Relaxed structures: I4/mcm AgAuF4(110) on Cmc21 ZrGeTe4(010)

2 cells of AgAuF4(110) on 2 of ZrGeTe4(010), with [1-10] along [100]; the film is strained by +2.7% and +0.5% in the plane and −1.3% along its normal. The learned potential PET-MAD placed the film on the substrate, for up to three pairs of terminations. DFT then relaxed up to 6 Å on each side of the interface, with the rest of the substrate held and the rest of the film rigid, and the same atoms of each slab alone.

The interface (24 Ag, 24 Au, 96 F, 12 Ge, 48 Te and 12 Zr atoms), relaxed in r2SCAN+rVV10:
216
Lattice="7.9903 0 0 0 11.0912 0 0 0 61.44" pbc="T T F"
Te 0.006 10.726 6.74
Te 4.001 10.726 6.74
Te 0.002 2.08 7.977
Te 3.998 2.08 7.977
Te 1.993 8.044 8.334
Te 5.988 8.044 8.334
Zr 1.999 0.023 8.86
Zr 5.994 0.023 8.86
Te 1.996 4.697 9.979
Te 5.991 4.697 9.979
Ge 3.994 7.691 10.095
Ge 7.989 7.691 10.095
Ge 1.997 2.131 10.779
Ge 5.992 2.131 10.779
Te 0.003 10.258 10.898
Te 3.998 10.258 10.898
Zr 0 5.552 12.005
Zr 3.995 5.552 12.005
Te 0 2.52 12.523
Te 3.995 2.52 12.523
Te 1.998 7.613 12.855
Te 5.993 7.613 12.855
Te 1.998 5.219 14.189
Te 5.993 5.219 14.189
Te 1.998 10.764 14.781
Te 5.993 10.764 14.781
Te 1.998 2.068 16.115
Te 5.993 2.068 16.115
Te 0 8.065 16.447
Te 3.995 8.065 16.447
Zr 0 0.006 16.965
Zr 3.995 0.006 16.965
Te 0 4.695 18.099
Te 3.995 4.695 18.099
Ge 1.998 7.665 18.198
Ge 5.993 7.665 18.198
Ge 0 2.119 18.9
Ge 3.995 2.119 18.9
Te 1.998 10.241 18.999
Te 5.993 10.241 18.999
Zr 1.998 5.552 20.133
Zr 5.993 5.552 20.133
Te 1.998 2.52 20.651
Te 5.993 2.52 20.651
Te 0 7.613 20.983
Te 3.995 7.613 20.983
Te 0 5.219 22.316
Te 3.995 5.219 22.316
Te 0 10.764 22.909
Te 3.995 10.764 22.909
Te 0 2.068 24.242
Te 3.995 2.068 24.242
Te 1.998 8.065 24.575
Te 5.993 8.065 24.575
Zr 2 0.002 25.084
Zr 5.992 11.085 25.098
Te 5.995 4.639 26.227
Te 2.03 4.674 26.158
Ge 0.015 7.688 26.317
Ge 3.982 7.678 26.321
Ge 2.002 2.127 27.012
Ge 6.027 2.089 27.075
Te 0.009 10.248 27.125
Te 3.992 10.243 27.126
Zr 0.056 5.57 28.181
Zr 3.991 5.57 28.223
Te 0.058 2.5 28.831
Te 3.947 2.511 28.838
Te 5.998 7.662 28.998
Te 2.004 7.638 29.143
Te 6.074 5.129 30.28
Te 2.012 5.165 30.311
Ag 2.333 2.18 31.238
F 0.546 0.756 31.73
Ag 6.383 7.578 31.663
F 0.149 9.129 31.77
F 4.116 3.616 32.044
F 4.173 6.485 32.21
Au 0.332 10.51 33.133
F 3.023 0.873 33.169
F 1.558 3.427 33.228
F 5.745 0.709 33.272
F 6.818 3.525 33.308
F 5.608 9.056 33.318
F 2.872 9.209 33.275
Au 4.307 10.508 33.264
Au 0.233 4.855 33.39
Au 4.198 4.981 33.437
F 1.623 6.208 33.458
F 6.887 6.281 33.544
F 0.44 0.792 34.522
F 0.173 9.148 34.533
F 4.23 3.515 34.719
F 4.282 6.347 34.819
Ag 6.302 2.117 35.208
Ag 2.237 7.777 35.188
Ag 2.29 2.15 35.267
Ag 6.269 7.762 35.349
F 4.315 0.782 35.847
F 0.249 3.551 35.858
F 0.319 6.362 35.889
F 4.227 9.112 35.852
F 1.705 0.765 37.229
F 6.88 0.756 37.233
F 2.864 3.579 37.228
F 5.672 3.589 37.225
Au 0.279 4.948 37.228
Au 4.279 4.946 37.23
F 2.885 6.302 37.233
F 5.7 6.311 37.229
F 1.677 9.135 37.225
F 6.859 9.124 37.228
Au 0.284 10.492 37.23
Au 4.274 10.493 37.228
F 4.345 0.761 38.629
F 0.212 3.588 38.628
F 0.35 6.307 38.629
F 4.207 9.133 38.628
Ag 2.284 2.172 39.184
Ag 6.276 2.172 39.196
Ag 2.281 7.718 39.196
Ag 6.279 7.718 39.184
F 0.355 0.763 39.755
F 4.212 3.583 39.757
F 4.35 6.309 39.755
F 0.217 9.129 39.757
F 2.885 0.756 41.158
F 5.7 0.765 41.155
F 1.677 3.589 41.15
F 6.859 3.579 41.154
Au 0.284 4.946 41.155
Au 4.274 4.948 41.154
F 1.705 6.311 41.155
F 6.88 6.302 41.158
F 2.864 9.124 41.154
F 5.672 9.135 41.15
Au 0.279 10.493 41.154
Au 4.279 10.492 41.155
F 0.35 0.761 42.555
F 4.207 3.588 42.553
F 4.345 6.307 42.555
F 0.212 9.133 42.553
Ag 2.281 2.172 43.121
Ag 6.279 2.172 43.109
Ag 2.284 7.718 43.109
Ag 6.276 7.718 43.121
F 4.35 0.763 43.681
F 0.217 3.583 43.682
F 0.355 6.309 43.681
F 4.212 9.129 43.682
F 1.705 0.765 45.081
F 6.88 0.756 45.084
F 2.864 3.579 45.079
F 5.672 3.589 45.076
Au 0.279 4.948 45.08
Au 4.279 4.946 45.081
F 2.885 6.302 45.084
F 5.7 6.311 45.081
F 1.677 9.135 45.076
F 6.859 9.124 45.079
Au 0.284 10.492 45.081
Au 4.274 10.493 45.08
F 4.345 0.761 46.481
F 0.212 3.588 46.479
F 0.35 6.307 46.481
F 4.207 9.133 46.479
Ag 2.284 2.172 47.035
Ag 6.276 2.172 47.047
Ag 2.281 7.718 47.047
Ag 6.279 7.718 47.035
F 0.355 0.763 47.607
F 4.212 3.583 47.608
F 4.35 6.309 47.607
F 0.217 9.129 47.608
F 2.885 0.756 49.01
F 5.7 0.765 49.007
F 1.677 3.589 49.002
F 6.859 3.579 49.005
Au 0.284 4.946 49.007
Au 4.274 4.948 49.005
F 1.705 6.311 49.007
F 6.88 6.302 49.01
F 2.864 9.124 49.005
F 5.672 9.135 49.002
Au 0.279 10.493 49.005
Au 4.279 10.492 49.007
F 0.324 0.807 50.359
F 4.225 3.544 50.36
F 4.319 6.353 50.359
F 0.23 9.089 50.36
Ag 6.277 2.173 50.924
Ag 2.282 7.719 50.924
Ag 2.281 2.172 51.074
Ag 6.276 7.717 51.074
F 4.437 0.751 51.762
F 0.141 3.592 51.759
F 0.442 6.297 51.762
F 4.136 9.138 51.759
F 1.716 0.691 52.891
F 6.958 0.811 52.888
F 5.595 3.519 52.883
F 2.846 3.634 52.919
Au 4.278 4.937 52.884
F 5.711 6.237 52.891
F 2.963 6.356 52.888
F 1.6 9.064 52.883
F 6.841 9.18 52.919
Au 0.283 10.482 52.884
Au 0.28 4.946 53.162
Au 4.275 10.491 53.162
F 4.504 0.75 54.557
F 0.037 3.599 54.56
F 0.509 6.296 54.557
F 4.032 9.144 54.56
Ag 6.273 2.164 54.684
Ag 2.278 7.709 54.684

The strained slab of I4/mcm AgAuF4(110) alone (24 Ag, 24 Au and 96 F atoms), relaxed in r2SCAN+rVV10:
144
Lattice="7.9903 0 0 0 11.0912 0 0 0 38.4" pbc="T T F"
Ag 2.284 2.18 7.668
Ag 6.279 7.726 7.667
F 0.527 0.762 7.799
F 4.036 3.606 7.797
F 4.522 6.308 7.799
F 0.041 9.151 7.798
Au 4.282 4.955 9.193
Au 0.287 10.501 9.193
F 6.856 3.635 9.442
F 2.861 9.18 9.442
F 5.707 0.719 9.453
F 2.969 0.83 9.46
F 1.603 3.526 9.463
Au 0.288 4.95 9.463
F 1.71 6.266 9.453
F 6.963 6.376 9.46
F 5.598 9.071 9.463
Au 4.283 10.496 9.463
F 0.434 0.768 10.589
F 4.14 3.595 10.586
F 4.429 6.313 10.588
F 0.144 9.14 10.586
Ag 6.281 2.182 11.282
Ag 2.285 7.728 11.282
Ag 2.285 2.182 11.403
Ag 6.28 7.728 11.403
F 4.325 0.818 11.957
F 0.241 3.554 11.956
F 0.329 6.363 11.957
F 4.236 9.099 11.956
F 1.708 0.775 13.312
F 6.883 0.767 13.315
F 2.868 3.589 13.31
F 5.676 3.6 13.307
Au 0.283 4.958 13.311
Au 4.283 4.956 13.312
F 2.888 6.313 13.315
F 5.703 6.321 13.312
F 1.681 9.145 13.307
F 6.863 9.135 13.31
Au 0.288 10.502 13.312
Au 4.278 10.504 13.311
F 4.349 0.772 14.712
F 0.216 3.598 14.71
F 0.354 6.317 14.712
F 4.211 9.144 14.71
Ag 2.288 2.183 15.266
Ag 6.28 2.183 15.278
Ag 2.285 7.728 15.278
Ag 6.283 7.728 15.266
F 0.359 0.774 15.838
F 4.216 3.594 15.839
F 4.354 6.319 15.838
F 0.221 9.139 15.839
F 2.888 0.767 17.241
F 5.703 0.775 17.238
F 1.681 3.6 17.233
F 6.863 3.589 17.236
Au 0.288 4.956 17.238
Au 4.278 4.958 17.236
F 1.708 6.321 17.238
F 6.883 6.313 17.241
F 2.868 9.135 17.236
F 5.676 9.145 17.233
Au 0.283 10.504 17.236
Au 4.283 10.502 17.238
F 0.354 0.772 18.638
F 4.211 3.598 18.636
F 4.349 6.317 18.638
F 0.216 9.144 18.636
Ag 2.285 2.183 19.204
Ag 6.283 2.183 19.192
Ag 2.288 7.728 19.192
Ag 6.28 7.728 19.204
F 4.354 0.774 19.764
F 0.221 3.594 19.765
F 0.359 6.319 19.764
F 4.216 9.139 19.765
F 1.708 0.775 21.163
F 6.883 0.767 21.167
F 2.868 3.589 21.162
F 5.676 3.6 21.159
Au 0.283 4.958 21.162
Au 4.283 4.956 21.164
F 2.888 6.313 21.167
F 5.703 6.321 21.163
F 1.681 9.145 21.159
F 6.863 9.135 21.162
Au 0.288 10.502 21.164
Au 4.278 10.504 21.162
F 4.349 0.772 22.563
F 0.216 3.598 22.562
F 0.354 6.317 22.563
F 4.211 9.144 22.562
Ag 2.288 2.183 23.118
Ag 6.28 2.183 23.13
Ag 2.285 7.728 23.13
Ag 6.283 7.728 23.118
F 0.359 0.774 23.689
F 4.216 3.594 23.691
F 4.354 6.319 23.689
F 0.221 9.139 23.691
F 2.888 0.767 25.093
F 5.703 0.775 25.089
F 1.681 3.6 25.085
F 6.863 3.589 25.088
Au 0.288 4.956 25.09
Au 4.278 4.958 25.088
F 1.708 6.321 25.089
F 6.883 6.313 25.093
F 2.868 9.135 25.088
F 5.676 9.145 25.085
Au 0.283 10.504 25.088
Au 4.283 10.502 25.09
F 0.328 0.818 26.442
F 4.229 3.554 26.443
F 4.323 6.363 26.442
F 0.233 9.1 26.443
Ag 6.281 2.184 27.006
Ag 2.285 7.729 27.006
Ag 2.284 2.182 27.157
Ag 6.279 7.728 27.157
F 4.441 0.762 27.844
F 0.145 3.603 27.842
F 0.445 6.307 27.844
F 4.14 9.148 27.842
F 1.72 0.702 28.973
F 6.962 0.822 28.971
F 5.599 3.529 28.966
F 2.85 3.645 29.001
Au 4.281 4.947 28.966
F 5.715 6.247 28.973
F 2.967 6.367 28.971
F 1.604 9.075 28.966
F 6.845 9.19 29.001
Au 0.286 10.493 28.966
Au 0.284 4.956 29.244
Au 4.279 10.502 29.244
F 4.508 0.76 30.64
F 0.04 3.609 30.643
F 0.512 6.306 30.64
F 4.035 9.155 30.643
Ag 6.277 2.174 30.766
Ag 2.281 7.72 30.766
